Relaxed structures: MnRe3Ga4Si4

A uniaxial stress strained MnRe3Ga4Si4 along [110]. Positive strain is tensile. Indices refer to the conventional cell of the ordered crystal (I4mm). On the tetragonal axes of the simpler crystal in which Mn and Re aren't told apart, [110] is of the type <100>. The atoms and the rest of the lattice relaxed, so that the only stress is the imposed one.

MnRe3Ga4Si4 (I4mm), relaxed in GAM (VASP):
{"group": "I4mm", "cell": {"a": 4.379, "c": 16.213}, "sites": [["Ga", "2a", 0, 0, 0.0435], ["Ga", "2a", 0, 0, 0.544], ["Ga", "4b", 0, 0.5, 0.4529], ["Mn", "2a", 0, 0, 0.8618], ["Re", "2a", 0, 0, 0.3639], ["Re", "4b", 0, 0.5, 0.1372], ["Si", "2a", 0, 0, 0.2109], ["Si", "2a", 0, 0, 0.7136], ["Si", "4b", 0, 0.5, 0.2911]]}

MnRe3Ga4Si4 (I4mm), -1.5% uniaxial strain along [110], relaxed in r2SCAN (our DFT code):
{"group": "Fmm2", "cell": {"a": 6.225, "b": 6.345, "c": 16.037}, "sites": [["Ga", "4a", 0, 0, 0.4567], ["Ga", "4a", 0, 0, 0.958], ["Ga", "8b", 0.25, 0.25, 0.0454], ["Mn", "4a", 0, 0, 0.1372], ["Re", "4a", 0, 0, 0.6348], ["Re", "8b", 0.25, 0.25, 0.3642], ["Si", "4a", 0, 0, 0.2893], ["Si", "4a", 0, 0, 0.7923], ["Si", "8b", 0.25, 0.25, 0.2063]]}

MnRe3Ga4Si4 (I4mm), -1.5% uniaxial strain along [110], relaxed in PBEsol (our DFT code):
{"group": "Fmm2", "cell": {"a": 6.206, "b": 6.331, "c": 16.04}, "sites": [["Ga", "4a", 0, 0, 0.4568], ["Ga", "4a", 0, 0, 0.9584], ["Ga", "8b", 0.25, 0.25, 0.0452], ["Mn", "4a", 0, 0, 0.1373], ["Re", "4a", 0, 0, 0.6345], ["Re", "8b", 0.25, 0.25, 0.3645], ["Si", "4a", 0, 0, 0.2888], ["Si", "4a", 0, 0, 0.7922], ["Si", "8b", 0.25, 0.25, 0.2063]]}

MnRe3Ga4Si4 (I4mm), +1.5% uniaxial strain along [110], relaxed in r2SCAN (our DFT code):
{"group": "Fmm2", "cell": {"a": 6.295, "b": 6.414, "c": 15.93}, "sites": [["Ga", "4a", 0, 0, 0.043], ["Ga", "4a", 0, 0, 0.5414], ["Ga", "8b", 0.25, 0.25, 0.4552], ["Mn", "4a", 0, 0, 0.3633], ["Re", "4a", 0, 0, 0.8654], ["Re", "8b", 0.25, 0.25, 0.1355], ["Si", "4a", 0, 0, 0.2106], ["Si", "4a", 0, 0, 0.7074], ["Si", "8b", 0.25, 0.25, 0.2938]]}

MnRe3Ga4Si4 (I4mm), +1.5% uniaxial strain along [110], relaxed in PBEsol (our DFT code):
{"group": "Fmm2", "cell": {"a": 6.272, "b": 6.395, "c": 15.937}, "sites": [["Ga", "4a", 0, 0, 0.0429], ["Ga", "4a", 0, 0, 0.5411], ["Ga", "8b", 0.25, 0.25, 0.4553], ["Mn", "4a", 0, 0, 0.3632], ["Re", "4a", 0, 0, 0.8657], ["Re", "8b", 0.25, 0.25, 0.1352], ["Si", "4a", 0, 0, 0.2111], ["Si", "4a", 0, 0, 0.7075], ["Si", "8b", 0.25, 0.25, 0.2938]]}

MnRe3Ga4Si4 (I4mm), +3% uniaxial strain along [110], relaxed in r2SCAN (our DFT code):
{"group": "Fmm2", "cell": {"a": 6.272, "b": 6.509, "c": 15.881}, "sites": [["Ga", "4a", 0, 0, 0.0428], ["Ga", "4a", 0, 0, 0.5411], ["Ga", "8b", 0.25, 0.25, 0.4554], ["Mn", "4a", 0, 0, 0.3635], ["Re", "4a", 0, 0, 0.8655], ["Re", "8b", 0.25, 0.25, 0.1353], ["Si", "4a", 0, 0, 0.2106], ["Si", "4a", 0, 0, 0.7073], ["Si", "8b", 0.25, 0.25, 0.2938]]}

MnRe3Ga4Si4 (I4mm), +3% uniaxial strain along [110], relaxed in PBEsol (our DFT code):
{"group": "Fmm2", "cell": {"a": 6.247, "b": 6.49, "c": 15.888}, "sites": [["Ga", "4a", 0, 0, 0.0428], ["Ga", "4a", 0, 0, 0.5407], ["Ga", "8b", 0.25, 0.25, 0.4555], ["Mn", "4a", 0, 0, 0.3635], ["Re", "4a", 0, 0, 0.8658], ["Re", "8b", 0.25, 0.25, 0.135], ["Si", "4a", 0, 0, 0.2111], ["Si", "4a", 0, 0, 0.7074], ["Si", "8b", 0.25, 0.25, 0.2938]]}

MnRe3Ga4Si4 (I4mm), +3% uniaxial strain along [110], relaxed in GAM (VASP):
{"group": "Fmm2", "cell": {"a": 6.124, "b": 6.378, "c": 16.125}, "sites": [["Ga", "4a", 0, 0, 0.0439], ["Ga", "4a", 0, 0, 0.5432], ["Ga", "8b", 0.25, 0.25, 0.4532], ["Mn", "4a", 0, 0, 0.3622], ["Re", "4a", 0, 0, 0.8642], ["Re", "8b", 0.25, 0.25, 0.1368], ["Si", "4a", 0, 0, 0.2135], ["Si", "4a", 0, 0, 0.7107], ["Si", "8b", 0.25, 0.25, 0.2911]]}

MnRe3Ga4Si4 (I4mm), +3% uniaxial strain along [110], other dimensions held, relaxed in r2SCAN (our DFT code):
{"group": "Fmm2", "cell": {"a": 6.32, "b": 6.509, "c": 15.983}, "sites": [["Ga", "4a", 0, 0, 0.0431], ["Ga", "4a", 0, 0, 0.5416], ["Ga", "8b", 0.25, 0.25, 0.4552], ["Mn", "4a", 0, 0, 0.3631], ["Re", "4a", 0, 0, 0.8652], ["Re", "8b", 0.25, 0.25, 0.1357], ["Si", "4a", 0, 0, 0.2105], ["Si", "4a", 0, 0, 0.7073], ["Si", "8b", 0.25, 0.25, 0.2938]]}

MnRe3Ga4Si4 (I4mm), +3% uniaxial strain along [110], other dimensions held, relaxed in PBEsol (our DFT code):
{"group": "Fmm2", "cell": {"a": 6.301, "b": 6.49, "c": 15.988}, "sites": [["Ga", "4a", 0, 0, 0.0431], ["Ga", "4a", 0, 0, 0.5412], ["Ga", "8b", 0.25, 0.25, 0.4553], ["Mn", "4a", 0, 0, 0.363], ["Re", "4a", 0, 0, 0.8655], ["Re", "8b", 0.25, 0.25, 0.1354], ["Si", "4a", 0, 0, 0.211], ["Si", "4a", 0, 0, 0.7074], ["Si", "8b", 0.25, 0.25, 0.2937]]}
